Relaxed structures from a DFT study of these cases:
- a regular Si-Si bond with added 2 H near the interface of Si4O5N2 on Si(001)
- a regular Si-Si bond near the interface of Si4O5N2 on Si(001)

They can include metastable forms and reference structures, such as a clean host or a free molecule. Learned potentials proposed many of the starting structures, and made any amorphous part.

A periodic cell (H8N22O54Si154, charge +2), relaxed in r2SCAN:
238
Lattice="11.5491 0 0 0 11.5491 0 -0.5436 -0.5228 28.8671" pbc="T T T"
O 10.915 7.301 0.174
O 0.401 11.347 0.294
O 3.312 11.323 0.321
Si 10.307 11.419 0.487
Si 2.203 3.551 0.644
Si 9.298 3.848 0.583
O 5.161 6.021 0.588
Si 4.953 11.249 0.623
Si 4.578 7.53 0.65
Si 5.212 3.282 0.824
Si 9.467 7.447 1.007
Si 2.276 7.584 1.003
Si 1.852 11.347 1.111
Si 9.564 1.786 1.805
O 5.553 8.065 1.844
Si 9.551 9.582 1.95
Si 5.477 5.234 2.033
Si 1.79 5.521 2.003
Si 5.493 1.453 2.131
Si 1.84 1.822 2.223
Si 9.37 5.519 2.237
Si 5.536 9.659 2.282
Si 1.821 9.417 2.368
Si 7.589 1.716 3.255
Si 11.356 1.854 3.401
Si 7.385 5.607 3.418
Si 11.406 5.556 3.411
Si 7.619 9.652 3.38
Si 3.645 5.556 3.488
Si 11.34 9.452 3.498
Si 3.701 1.72 3.619
Si 3.689 9.562 3.73
Si 7.499 3.646 4.721
Si 7.498 7.611 4.694
Si 7.585 -0.07 4.809
Si 11.383 3.702 4.842
Si 11.358 7.493 4.793
Si 11.365 11.442 4.769
Si 3.7 3.684 4.898
Si 3.698 7.506 4.856
Si 3.644 11.443 5.041
Si 9.42 3.7 6.142
Si 9.411 7.525 6.116
Si 9.48 -0.113 6.18
Si 1.748 3.68 6.218
Si 5.645 3.669 6.197
Si 1.736 7.528 6.167
Si 5.639 7.55 6.167
Si 1.668 11.429 6.238
Si 5.662 11.42 6.21
Si 9.461 1.795 7.546
Si 5.652 5.622 7.534
Si 9.422 5.626 7.521
Si 1.711 9.466 7.515
Si 5.62 9.47 7.534
Si 9.45 9.465 7.489
Si 1.726 1.778 7.59
Si 5.629 1.767 7.574
Si 1.747 5.625 7.558
Si 3.651 9.487 8.847
Si 3.681 1.752 8.895
Si 7.545 1.768 8.914
Si 11.369 1.777 8.934
Si 3.701 5.628 8.894
Si 7.538 5.625 8.93
Si 11.357 5.627 8.905
Si 7.544 9.466 8.886
Si 11.361 9.475 8.882
Si 3.666 -0.172 10.248
Si 3.688 3.674 10.237
Si 3.667 7.59 10.233
Si -0.172 -0.167 10.28
Si 7.542 -0.166 10.257
Si -0.174 3.692 10.27
Si 7.527 3.684 10.262
Si -0.174 7.579 10.254
Si 7.539 7.564 10.276
Si 1.769 -0.173 11.647
Si 5.595 -0.155 11.588
Si 9.452 -0.168 11.636
Si 9.446 3.637 11.601
Si 1.773 3.654 11.608
Si 5.596 3.68 11.61
Si 1.752 7.557 11.629
Si 5.58 7.648 11.6
Si 9.475 7.588 11.628
Si 5.531 5.68 12.85
Si 1.745 5.583 12.937
Si 9.496 5.591 12.851
Si 1.752 1.749 13.024
Si 5.601 1.734 12.968
Si 9.423 1.734 13.012
Si 1.811 9.464 13.043
Si 9.446 9.498 13.046
Si 5.673 9.554 13.043
Si 7.517 5.752 14.029
Si -0.184 5.409 14.271
Si 3.65 5.64 14.318
Si -0.199 1.665 14.371
Si 7.486 1.711 14.374
Si 3.707 1.78 14.36
Si -0.147 9.458 14.36
Si 3.764 9.556 14.426
Si 7.569 9.642 14.508
Si 7.327 3.846 15.282
Si -0.258 7.394 15.462
Si 7.519 7.544 15.545
Si 3.691 3.725 15.722
Si 4.026 7.562 15.671
Si -0.199 -0.231 15.818
Si 3.758 -0.072 15.826
Si 11.202 3.526 15.794
Si 7.626 -0.009 16.066
H 2.736 7.79 16.586
Si 9.033 3.848 16.775
Si 5.65 4.422 16.835
Si 9.414 7.078 16.798
H 1.724 1.696 16.986
Si 1.722 3.367 16.969
Si 5.855 6.766 16.98
Si 1.746 0.063 17.055
Si 1.332 7.192 17.082
Si 5.594 -0.028 17.336
N 9.283 5.418 17.422
Si 9.675 -0.028 17.499
H 1.824 5.867 17.531
O 8.301 2.743 17.8
O 5.349 10.113 18.203
O 1.129 8.234 18.288
O 6.059 3.952 18.379
N 9.729 7.636 18.417
O 10.27 1.132 18.534
N 5.654 1.35 18.456
O 1.985 3.596 18.549
O 6.325 6.984 18.52
O 9.469 10.242 18.473
Si 6.91 2.589 18.648
Si 9.692 6.006 18.965
O 11.154 5.488 19.437
Si 9.376 8.947 19.443
Si 1.851 -0.009 19.466
O 3.362 8.703 19.511
N 3.568 -0.082 19.619
Si 4.419 9.948 19.552
Si 4.556 1.33 19.837
Si 1.759 8.491 19.774
Si 7.152 7.056 19.931
N 1.034 1.5 19.999
N 7.798 8.664 20.044
Si 10.845 1.347 20.062
O 7.42 2.309 20.14
Si 1.934 3.03 20.095
N 8.49 5.909 20.143
N 1.204 10.088 20.206
N 3.493 2.526 20.614
O 1.356 7.135 20.638
O 7.546 -0.309 20.818
Si 0.443 5.73 20.818
O 10.39 9.049 20.758
O 5.396 9.688 20.806
O 10.54 0.027 20.928
O 10.145 2.546 20.895
O 1.346 4.332 20.942
H 6.124 6.818 20.941
Si 7.001 9.741 21.099
Si 7.065 1.177 21.276
Si -0.153 10.252 21.263
N 5.382 1.161 21.376
Si 9.02 5.652 21.765
N 10.762 5.882 22.031
H 2.924 0.513 22.108
Si 3.898 1.608 22.125
Si 9.269 2.686 22.292
O 8.626 4.163 22.253
O 8.027 1.646 22.48
O 8.096 6.728 22.537
O 7.297 9.282 22.627
O 0.443 10.44 22.753
Si 7.224 7.821 23.343
O 5.64 7.426 23.371
O 10.222 2.443 23.559
O 3.958 2.054 23.68
Si 10.976 6.174 23.736
H 1.172 4.64 23.806
O 10.829 7.758 24.074
Si 0.995 10.926 24.238
H 7.082 4.375 24.341
N 0.87 5.46 24.317
O 3.23 8.103 24.339
O 2.516 -0.054 24.377
O 9.64 5.551 24.435
O 0.083 0.604 24.735
Si 4.706 7.513 24.696
N 7.845 7.751 24.93
Si 3.584 1.04 24.951
Si 10.477 1.697 24.976
N 7.112 4.957 25.166
N 0.883 9.499 25.156
Si 8.389 6.084 25.329
O 4.918 0.266 25.432
O 4.599 6.026 25.373
Si 10.91 8.768 25.355
O 9.795 9.933 25.415
O 9.185 0.936 25.58
Si 2.206 8.515 25.553
N 5.385 8.617 25.827
O 10.931 2.844 26
Si 1.359 5.558 25.979
Si 7.065 8.832 26.048
N 7.276 10.552 26.024
O 3.027 1.953 26.157
Si 5.734 5.145 26.166
O 1.81 7.089 26.213
Si 8.9 11.027 26.232
O 2.486 4.476 26.4
Si 5.941 -0.082 26.664
O 10.872 7.928 26.728
O 2.972 9.39 26.662
N 5.105 3.671 26.793
N 8.879 6.15 26.949
Si 3.41 3.294 27.025
N 0.02 5.275 27.028
Si 4.464 9.102 27.18
O 6.501 1.298 27.303
Si -0.392 3.643 27.378
O 6.298 6.037 27.413
Si 10.464 6.522 27.438
O 7.465 8.38 27.561
O 9.239 11.028 27.821
Si 6.095 2.756 27.924
N 5.113 10.537 27.889
Si 7.63 6.791 27.952
O 0.744 2.827 28.176
O 4.383 7.887 28.223
O 9.932 3.641 28.398
O 7.46 3.446 28.454
H 1.213 7.317 28.518
N 3.204 2.989 28.738

A periodic cell (H8N22O54Si154), relaxed in r2SCAN:
238
Lattice="11.5491 0 0 0 11.5491 0 -0.5436 -0.5228 28.8671" pbc="T T T"
O 10.911 7.294 0.166
O 0.396 11.348 0.293
O 3.305 11.323 0.319
Si 10.301 11.418 0.491
Si 2.196 3.553 0.644
Si 9.297 3.844 0.575
O 5.149 6.021 0.588
Si 4.571 7.532 0.649
Si 4.947 11.248 0.622
Si 5.201 3.281 0.823
Si 9.465 7.447 1.004
Si 2.27 7.587 1.008
Si 1.846 11.349 1.113
Si 9.559 1.786 1.807
O 5.55 8.068 1.838
Si 5.469 5.234 2.033
Si 1.788 5.523 2.008
Si 9.549 9.581 1.954
Si 5.486 1.453 2.131
Si 1.835 1.825 2.224
Si 9.37 5.517 2.23
Si 5.531 9.66 2.284
Si 1.816 9.422 2.372
Si 7.582 1.719 3.259
Si 11.352 1.856 3.405
Si 7.383 5.606 3.415
Si 11.401 5.557 3.417
Si 7.614 9.653 3.385
Si 3.642 5.558 3.494
Si 11.336 9.455 3.506
Si 3.694 1.722 3.623
Si 3.685 9.565 3.735
Si 7.493 3.649 4.728
Si 7.494 7.61 4.699
Si 7.579 -0.066 4.815
Si 11.376 3.703 4.849
Si 11.353 7.496 4.801
Si 11.359 11.447 4.779
Si 3.693 3.685 4.904
Si 3.693 7.509 4.864
Si 3.638 11.448 5.047
Si 9.406 7.53 6.125
Si 1.664 -0.114 6.249
Si 9.473 -0.106 6.19
Si 1.742 3.683 6.228
Si 5.637 3.674 6.204
Si 9.413 3.702 6.152
Si 1.732 7.532 6.178
Si 5.635 7.554 6.175
Si 5.654 11.428 6.218
Si 5.644 5.626 7.543
Si 9.418 5.629 7.531
Si 1.706 9.472 7.527
Si 5.612 9.477 7.541
Si 9.443 9.473 7.499
Si 1.72 1.784 7.606
Si 5.62 1.774 7.585
Si 9.452 1.799 7.562
Si 1.742 5.628 7.57
Si 3.676 1.761 8.914
Si 7.533 1.775 8.932
Si 3.694 5.636 8.908
Si 7.532 5.627 8.937
Si 11.352 5.635 8.919
Si 3.646 9.494 8.862
Si 7.536 9.477 8.894
Si 11.354 9.483 8.895
Si 11.361 1.786 8.953
Si 3.655 7.597 10.25
Si -0.177 -0.159 10.297
Si 3.66 -0.165 10.268
Si 7.524 -0.159 10.277
Si -0.177 3.703 10.291
Si 3.683 3.685 10.258
Si 7.523 3.693 10.28
Si -0.176 7.588 10.269
Si 7.525 7.571 10.273
Si 5.582 -0.165 11.624
Si 9.44 -0.157 11.647
Si 1.769 3.675 11.633
Si 5.594 3.696 11.631
Si 9.442 3.652 11.625
Si 5.577 7.648 11.606
Si 9.457 7.595 11.62
Si 1.764 -0.166 11.669
Si 1.744 7.572 11.656
Si 9.49 5.617 12.865
Si 5.511 5.697 12.876
Si 5.591 1.743 12.981
Si 9.435 1.743 13.033
Si 1.754 1.763 13.037
Si 1.748 5.602 12.971
Si 9.425 9.499 13.037
Si 1.804 9.48 13.077
Si 5.629 9.53 13.077
Si 7.509 5.781 14.042
Si -0.199 5.473 14.289
Si -0.188 1.702 14.401
Si 7.485 1.727 14.38
Si 3.707 1.82 14.381
Si 3.656 5.706 14.356
Si -0.188 9.466 14.353
Si 3.746 9.514 14.495
Si 7.553 9.625 14.505
Si 7.324 3.866 15.286
Si -0.161 7.442 15.516
Si 7.519 7.549 15.592
Si 3.653 3.773 15.715
Si -0.179 -0.218 15.797
Si 3.744 -0.046 15.801
Si 11.241 3.586 15.793
Si 3.751 7.563 15.872
Si 7.621 -0.016 16.054
Si 9.056 3.858 16.753
Si 5.625 4.446 16.814
Si 9.474 7.091 16.782
Si 1.671 7.157 16.914
H 1.76 1.807 17.012
Si 1.734 3.306 16.999
Si 5.771 6.806 16.954
H 1.938 9.628 17.039
Si 1.783 11.114 17.025
H 1.739 5.694 17.194
Si 5.577 -0.037 17.31
N 9.308 5.425 17.411
Si 9.686 -0.041 17.468
O 8.3 2.759 17.784
O 5.35 10.106 18.197
O 1.28 7.868 18.329
N 5.654 1.339 18.444
O 6.044 3.951 18.358
N 9.766 7.631 18.419
O 10.241 1.121 18.523
O 6.292 6.97 18.507
O 9.488 10.232 18.456
Si 6.902 2.594 18.619
O 1.986 3.686 18.582
Si 9.718 6.003 18.951
Si 1.844 -0.071 19.366
Si 9.391 8.937 19.425
O 11.146 5.448 19.472
Si 4.424 9.93 19.548
N 3.563 -0.11 19.617
O 3.408 8.658 19.572
Si 4.547 1.306 19.811
Si 1.801 8.379 19.758
N 1.049 1.465 19.93
Si 7.148 7.053 19.886
Si 10.868 1.317 20.025
N 7.803 8.659 20.012
O 7.413 2.312 20.119
Si 1.93 3.013 20.064
N 8.494 5.913 20.124
N 1.204 9.997 20.134
N 3.489 2.502 20.605
O 1.373 7.092 20.743
O 7.568 -0.314 20.805
Si 0.456 5.691 20.832
O 10.369 9.03 20.771
O 5.415 9.697 20.804
O 10.59 -0.003 20.906
O 10.163 2.505 20.885
H 6.152 6.825 20.934
O 1.329 4.276 20.99
Si 7.018 9.734 21.069
Si 7.063 1.171 21.242
Si -0.117 10.204 21.212
N 5.383 1.142 21.359
Si 9.018 5.634 21.733
N 10.751 5.857 22.038
H 2.931 0.484 22.108
Si 3.895 1.587 22.096
O 8.631 4.143 22.227
Si 9.271 2.664 22.258
O 8.022 1.635 22.457
O 8.098 6.682 22.561
O 7.316 9.26 22.603
O 0.485 10.4 22.715
Si 7.23 7.807 23.319
O 5.641 7.422 23.368
O 10.204 2.435 23.551
O 3.954 2.039 23.661
H 1.259 4.723 23.746
Si 10.961 6.156 23.725
O 10.803 7.742 24.076
Si 0.998 10.901 24.195
H 7.076 4.378 24.336
N 0.863 5.458 24.317
O 3.226 8.091 24.338
O 2.513 -0.07 24.382
O 9.649 5.53 24.466
O 0.07 0.573 24.692
Si 4.706 7.51 24.688
Si 3.581 1.034 24.928
N 7.837 7.745 24.922
Si 10.481 1.68 24.95
N 0.877 9.485 25.141
N 7.11 4.949 25.169
Si 8.385 6.082 25.322
Si 10.904 8.755 25.346
O 4.914 0.264 25.428
O 4.599 6.024 25.372
O 9.789 9.919 25.424
Si 2.198 8.504 25.548
O 9.194 0.927 25.584
N 5.379 8.616 25.821
O 10.959 2.812 25.986
Si 1.352 5.551 25.971
Si 7.061 8.829 26.034
N 7.272 10.551 26.021
O 3.03 1.949 26.143
Si 5.732 5.143 26.165
O 1.813 7.079 26.221
Si 8.898 11.021 26.232
O 2.48 4.471 26.398
Si 5.935 -0.084 26.657
O 10.874 7.919 26.725
O 2.963 9.383 26.656
N 5.099 3.669 26.792
N 8.869 6.152 26.948
Si 3.405 3.287 27.016
N 0.009 5.264 27.017
Si 4.457 9.1 27.173
O 6.493 1.296 27.302
Si -0.397 3.627 27.358
O 6.292 6.033 27.415
Si 10.457 6.514 27.43
O 7.455 8.38 27.552
O 9.229 11.022 27.825
Si 6.085 2.752 27.924
Si 7.624 6.794 27.949
N 5.105 10.535 27.884
O 0.732 2.827 28.182
O 4.377 7.885 28.219
O 9.91 3.618 28.359
O 7.444 3.444 28.462
H 1.207 7.317 28.522
N 3.195 2.985 28.731

A periodic cell (H8N22O54Si154), relaxed in r2SCAN:
238
Lattice="11.5491 0 0 0 11.5491 0 -0.5436 -0.5228 28.8671" pbc="T T T"
O 10.92 7.296 0.168
O 3.314 11.331 0.321
O 0.406 11.357 0.298
Si 10.311 11.422 0.498
Si 9.306 3.846 0.573
O 5.157 6.028 0.591
Si 4.956 11.254 0.625
Si 2.206 3.561 0.655
Si 4.58 7.539 0.653
Si 5.208 3.286 0.829
Si 9.475 7.453 1.006
Si 2.279 7.596 1.01
Si 1.856 11.358 1.118
Si 9.568 1.793 1.81
O 5.559 8.076 1.842
Si 5.479 5.241 2.037
Si 1.798 5.534 2.013
Si 9.559 9.586 1.959
Si 5.495 1.459 2.136
Si 1.846 1.832 2.232
Si 9.382 5.522 2.229
Si 5.54 9.668 2.287
Si 1.826 9.43 2.376
Si 7.591 1.728 3.263
Si 11.36 1.866 3.409
Si 7.395 5.614 3.415
Si 11.411 5.568 3.42
Si 7.623 9.661 3.388
Si 3.652 5.569 3.498
Si 11.346 9.465 3.51
Si 3.705 1.731 3.629
Si 3.695 9.576 3.739
Si 7.502 3.659 4.73
Si 7.504 7.619 4.701
Si 7.589 -0.057 4.818
Si 11.363 7.507 4.806
Si 11.369 11.457 4.782
Si 3.702 3.697 4.907
Si 11.386 3.714 4.851
Si 3.703 7.521 4.867
Si 3.648 -0.092 5.052
Si 9.415 7.542 6.129
Si 5.665 -0.109 6.223
Si 9.483 -0.094 6.191
Si 1.751 3.696 6.23
Si 5.646 3.688 6.206
Si 9.423 3.715 6.154
Si 1.741 7.544 6.181
Si 5.644 7.566 6.177
Si 1.673 -0.102 6.253
Si 5.652 5.639 7.546
Si 9.427 5.642 7.534
Si 1.715 9.485 7.531
Si 5.622 9.489 7.545
Si 9.452 9.486 7.502
Si 1.729 1.798 7.608
Si 5.628 1.79 7.586
Si 9.462 1.812 7.562
Si 1.75 5.641 7.573
Si 3.684 1.774 8.916
Si 7.542 1.796 8.928
Si 3.703 5.648 8.912
Si 7.539 5.645 8.938
Si 11.361 5.647 8.922
Si 3.655 9.508 8.865
Si 7.545 9.495 8.898
Si 11.363 9.496 8.898
Si 11.37 1.8 8.953
Si 3.667 -0.15 10.27
Si -0.17 -0.144 10.299
Si 7.526 -0.133 10.272
Si -0.168 3.715 10.294
Si 3.692 3.697 10.262
Si 7.533 3.712 10.281
Si -0.167 7.601 10.271
Si 3.666 7.61 10.252
Si 7.538 7.588 10.276
Si 5.588 -0.134 11.626
Si 9.439 -0.123 11.638
Si 1.777 3.679 11.638
Si 5.606 3.711 11.632
Si 9.45 3.682 11.628
Si 9.469 7.618 11.628
Si 5.59 7.669 11.607
Si 1.77 -0.154 11.672
Si 1.754 7.579 11.657
Si 9.517 5.643 12.88
Si 5.536 5.714 12.868
Si 1.753 1.768 13.048
Si 5.584 1.769 12.997
Si 9.431 1.773 13.029
Si 1.768 5.607 12.972
Si 9.419 9.537 13.025
Si 1.807 9.487 13.073
Si 5.642 9.558 13.07
Si 7.528 5.788 14.047
Si -0.166 5.465 14.308
Si 3.686 5.682 14.34
Si -0.198 9.479 14.333
Si -0.201 1.706 14.398
Si 7.486 1.736 14.383
Si 3.698 1.806 14.409
Si 3.759 9.498 14.482
Si 7.558 9.638 14.508
Si 7.336 3.872 15.291
Si -0.162 7.458 15.501
Si 7.534 7.558 15.594
Si 3.647 3.772 15.729
Si -0.192 -0.208 15.791
Si 3.739 -0.083 15.811
Si -0.286 3.563 15.815
Si 3.792 7.529 15.838
Si 7.622 -0.009 16.062
H 1.749 9.475 16.71
Si 9.07 3.862 16.757
Si 5.631 4.445 16.81
Si 9.488 7.102 16.788
Si 1.692 7.978 16.793
Si 1.742 0.176 17.022
H 1.726 1.68 17.049
Si 1.706 4.073 17.043
Si 5.795 6.802 16.959
H 1.595 5.553 17.176
Si 5.578 -0.042 17.316
N 9.324 5.433 17.41
Si 9.687 -0.037 17.48
O 8.308 2.764 17.79
O 5.359 10.101 18.206
N 5.656 1.335 18.448
O 6.046 3.948 18.356
N 9.79 7.634 18.425
O 1.351 7.714 18.367
O 10.253 1.113 18.544
O 6.303 6.969 18.513
O 9.496 10.228 18.462
Si 6.907 2.593 18.62
O 2.02 3.553 18.564
Si 9.735 6.003 18.953
Si 1.847 -0.081 19.378
Si 9.402 8.934 19.431
O 11.157 5.437 19.479
N 3.566 -0.122 19.623
O 3.42 8.652 19.583
Si 4.435 9.924 19.558
Si 4.55 1.297 19.817
Si 1.818 8.342 19.774
Si 7.159 7.05 19.892
N 1.047 1.436 20
N 7.813 8.656 20.016
Si 10.868 1.298 20.055
O 7.414 2.309 20.122
Si 1.931 2.978 20.072
N 8.508 5.913 20.124
N 1.198 9.971 20.096
N 3.493 2.485 20.617
O 7.579 -0.316 20.806
Si 0.463 5.677 20.843
O 1.377 7.083 20.782
O 10.38 9.008 20.778
O 5.426 9.692 20.813
O 10.58 -0.031 20.92
O 10.157 2.489 20.904
H 6.164 6.818 20.938
O 1.337 4.262 20.977
Si 7.03 9.732 21.073
Si 7.067 1.167 21.244
Si -0.105 10.185 21.205
N 5.389 1.128 21.363
Si 9.024 5.63 21.735
N 10.756 5.841 22.045
H 2.95 0.461 22.122
Si 3.904 1.573 22.104
O 8.622 4.142 22.229
Si 9.263 2.664 22.271
O 8.016 1.632 22.467
O 8.109 6.683 22.562
O 7.33 9.261 22.608
O 0.529 10.38 22.695
Si 7.24 7.807 23.323
O 5.651 7.423 23.371
O 10.192 2.45 23.567
O 3.959 2.035 23.666
Si 10.966 6.151 23.729
H 1.243 4.698 23.761
O 10.81 7.739 24.075
Si 1.011 10.893 24.183
H 7.081 4.379 24.34
N 0.869 5.455 24.319
O 3.235 8.093 24.34
O 2.52 -0.072 24.392
O 9.653 5.527 24.471
O 0.067 0.564 24.653
Si 4.715 7.512 24.69
Si 3.589 1.034 24.935
N 7.845 7.745 24.926
Si 10.493 1.677 24.951
N 0.884 9.483 25.138
N 7.115 4.95 25.174
Si 8.391 6.082 25.327
Si 10.911 8.752 25.346
O 4.924 0.265 25.433
O 4.606 6.028 25.377
O 9.797 9.917 25.428
Si 2.206 8.504 25.548
O 9.211 0.927 25.599
N 5.387 8.62 25.823
O 10.997 2.798 25.987
Si 1.358 5.55 25.973
Si 7.068 8.831 26.037
N 7.282 10.553 26.025
O 3.038 1.948 26.15
Si 5.738 5.145 26.17
O 1.819 7.079 26.22
Si 8.909 11.019 26.239
O 2.486 4.47 26.401
Si 5.945 -0.081 26.661
O 10.883 7.916 26.724
O 2.969 9.383 26.658
N 5.105 3.672 26.796
Si 3.412 3.288 27.022
N 0.016 5.261 27.019
N 8.875 6.152 26.952
Si 4.464 9.104 27.175
O 6.503 1.299 27.307
Si -0.386 3.622 27.358
O 6.299 6.036 27.419
Si 10.465 6.513 27.432
O 7.463 8.383 27.555
O 9.237 11.016 27.832
Si 6.091 2.755 27.929
N 5.112 10.539 27.886
Si 7.631 6.797 27.953
O 0.737 2.83 28.198
O 4.387 7.891 28.222
O 9.907 3.606 28.341
O 7.446 3.451 28.472
H 1.214 7.326 28.524
N 3.202 2.991 28.737

A periodic cell (H8N22O54Si154, charge +1, net moment 1 μB), relaxed in r2SCAN:
238
Lattice="11.5491 0 0 0 11.5491 0 -0.5436 -0.5228 28.8671" pbc="T T T"
O 10.918 7.296 0.169
O 3.313 11.334 0.339
O 0.402 11.356 0.315
Si 10.306 11.423 0.495
Si 2.205 3.559 0.648
Si 9.303 3.848 0.568
O 5.157 6.026 0.597
Si 4.958 11.259 0.621
Si 4.583 7.539 0.652
Si 5.207 3.284 0.82
Si 9.472 7.451 1
Si 2.28 7.595 1.006
Si 1.853 11.358 1.124
Si 9.565 1.795 1.815
O 5.561 8.078 1.843
Si 5.48 5.238 2.038
Si 1.798 5.532 2.019
Si 9.553 9.583 1.961
Si 5.499 1.462 2.141
Si 1.842 1.837 2.242
Si 9.383 5.522 2.23
Si 5.54 9.666 2.294
Si 1.823 9.421 2.383
Si 7.593 1.727 3.267
Si 11.357 1.867 3.411
Si 7.397 5.61 3.416
Si 11.41 5.564 3.42
Si 7.623 9.662 3.394
Si 3.652 5.562 3.498
Si 11.34 9.468 3.51
Si 3.706 1.729 3.628
Si 3.69 9.572 3.742
Si 7.503 3.66 4.735
Si 7.505 7.617 4.703
Si 7.591 -0.058 4.824
Si 11.365 7.506 4.807
Si 11.369 11.456 4.789
Si 3.702 3.695 4.914
Si 11.385 3.715 4.859
Si 3.704 7.513 4.872
Si 3.651 11.452 5.058
Si 9.415 7.543 6.128
Si 5.667 -0.109 6.226
Si 9.483 -0.093 6.197
Si 1.752 3.694 6.233
Si 5.647 3.686 6.208
Si 9.423 3.714 6.158
Si 1.742 7.545 6.182
Si 5.646 7.565 6.178
Si 1.673 -0.101 6.256
Si 5.65 5.638 7.547
Si 9.43 5.642 7.534
Si 1.72 9.483 7.534
Si 5.624 9.488 7.547
Si 9.455 9.485 7.504
Si 1.732 1.797 7.612
Si 5.629 1.79 7.59
Si 9.465 1.813 7.566
Si 1.752 5.639 7.575
Si 3.686 1.774 8.919
Si 7.544 1.795 8.929
Si 3.704 5.649 8.912
Si 7.541 5.647 8.936
Si 11.362 5.649 8.922
Si 3.66 9.507 8.868
Si 7.547 9.495 8.898
Si 11.364 9.497 8.898
Si 11.371 1.799 8.955
Si 3.669 -0.15 10.271
Si -0.165 -0.145 10.297
Si 7.528 -0.134 10.271
Si -0.164 3.716 10.292
Si 3.691 3.698 10.261
Si 7.533 3.713 10.277
Si -0.163 7.6 10.27
Si 3.667 7.608 10.253
Si 7.539 7.588 10.273
Si 5.59 -0.134 11.627
Si 9.442 -0.124 11.634
Si 1.778 3.681 11.639
Si 5.607 3.712 11.629
Si 9.452 3.681 11.624
Si 9.47 7.618 11.625
Si 5.592 7.669 11.607
Si 1.772 -0.153 11.672
Si 1.755 7.581 11.657
Si 9.519 5.643 12.874
Si 5.534 5.713 12.865
Si 1.756 1.768 13.046
Si 5.586 1.771 12.994
Si 9.434 1.772 13.023
Si 1.768 5.61 12.969
Si 9.421 9.537 13.02
Si 1.81 9.488 13.073
Si 5.643 9.557 13.069
Si 7.53 5.788 14.045
Si -0.166 5.464 14.307
Si 3.685 5.684 14.341
Si -0.198 9.478 14.333
Si -0.199 1.705 14.397
Si 7.49 1.735 14.382
Si 3.699 1.807 14.409
Si 3.761 9.501 14.482
Si 7.561 9.64 14.507
Si 7.336 3.872 15.286
Si -0.161 7.457 15.498
Si 7.535 7.559 15.588
Si 3.647 3.773 15.727
Si -0.19 -0.209 15.789
Si 3.738 -0.082 15.812
Si -0.284 3.563 15.81
Si 3.794 7.531 15.838
Si 7.623 -0.008 16.06
H 1.745 9.477 16.698
Si 9.069 3.861 16.758
Si 5.633 4.446 16.808
Si 9.489 7.099 16.79
Si 1.692 7.981 16.792
Si 1.742 0.178 17.025
H 1.717 1.681 17.043
Si 1.706 4.076 17.047
Si 5.797 6.804 16.959
H 1.59 5.555 17.177
Si 5.577 -0.041 17.319
N 9.323 5.431 17.407
Si 9.69 -0.038 17.483
O 8.306 2.761 17.784
O 5.358 10.1 18.202
O 6.048 3.948 18.35
N 5.655 1.336 18.445
N 9.788 7.632 18.422
O 1.349 7.718 18.363
O 10.253 1.114 18.541
O 6.306 6.969 18.509
O 9.495 10.225 18.456
Si 6.906 2.592 18.62
O 2.021 3.549 18.562
Si 9.733 6.002 18.955
Si 1.847 -0.08 19.383
Si 9.4 8.933 19.431
O 11.157 5.437 19.475
N 3.567 -0.122 19.618
O 3.419 8.652 19.576
Si 4.435 9.923 19.557
Si 4.549 1.297 19.818
Si 1.818 8.343 19.774
Si 7.158 7.05 19.893
N 1.047 1.436 19.999
N 7.812 8.655 20.015
Si 10.868 1.299 20.056
O 7.415 2.309 20.119
Si 1.932 2.978 20.073
N 8.506 5.912 20.123
N 1.199 9.972 20.096
N 3.493 2.485 20.617
O 7.578 -0.316 20.801
Si 0.462 5.677 20.84
O 1.376 7.083 20.778
O 10.38 9.007 20.774
O 5.426 9.691 20.811
O 10.579 -0.033 20.916
O 10.156 2.489 20.902
H 6.159 6.817 20.936
O 1.336 4.262 20.973
Si 7.03 9.733 21.072
Si 7.068 1.166 21.244
Si -0.106 10.184 21.204
N 5.39 1.129 21.361
Si 9.023 5.629 21.736
N 10.755 5.841 22.043
H 2.952 0.459 22.122
Si 3.904 1.573 22.104
O 8.621 4.142 22.229
Si 9.263 2.664 22.271
O 8.017 1.632 22.466
O 8.107 6.683 22.562
O 7.33 9.262 22.607
O 0.526 10.379 22.695
Si 7.239 7.808 23.321
O 5.649 7.426 23.371
O 10.193 2.45 23.566
O 3.96 2.034 23.667
Si 10.966 6.151 23.727
H 1.262 4.716 23.754
O 10.808 7.738 24.076
Si 1.009 10.892 24.182
H 7.077 4.381 24.339
N 0.869 5.457 24.32
O 3.233 8.096 24.343
O 2.52 -0.075 24.392
O 9.654 5.526 24.472
O 0.067 0.562 24.655
Si 4.713 7.514 24.688
Si 3.587 1.031 24.933
Si 10.493 1.676 24.948
N 7.844 7.745 24.926
N 0.882 9.483 25.14
N 7.114 4.949 25.174
Si 8.391 6.081 25.323
Si 10.91 8.752 25.345
O 4.922 0.265 25.436
O 4.603 6.03 25.377
O 9.795 9.916 25.43
O 9.211 0.929 25.601
Si 2.203 8.505 25.551
N 5.386 8.621 25.825
O 10.997 2.797 25.986
Si 1.358 5.552 25.972
Si 7.068 8.831 26.036
N 7.282 10.553 26.029
O 3.036 1.945 26.151
Si 5.737 5.148 26.166
O 1.819 7.08 26.227
Si 8.909 11.02 26.236
O 2.484 4.471 26.406
Si 5.946 -0.08 26.659
O 10.881 7.917 26.727
O 2.965 9.383 26.665
N 5.103 3.673 26.796
Si 3.411 3.287 27.013
N 0.015 5.262 27.021
N 8.873 6.151 26.952
Si 4.463 9.104 27.172
O 6.504 1.298 27.31
Si -0.388 3.624 27.353
O 6.294 6.034 27.422
Si 10.463 6.513 27.429
O 7.46 8.383 27.557
O 9.239 11.019 27.833
Si 6.091 2.756 27.921
Si 7.628 6.796 27.947
N 5.11 10.541 27.889
O 0.731 2.83 28.2
O 4.388 7.896 28.229
O 9.907 3.604 28.342
O 7.441 3.453 28.476
H 1.211 7.329 28.523
N 3.201 2.988 28.736
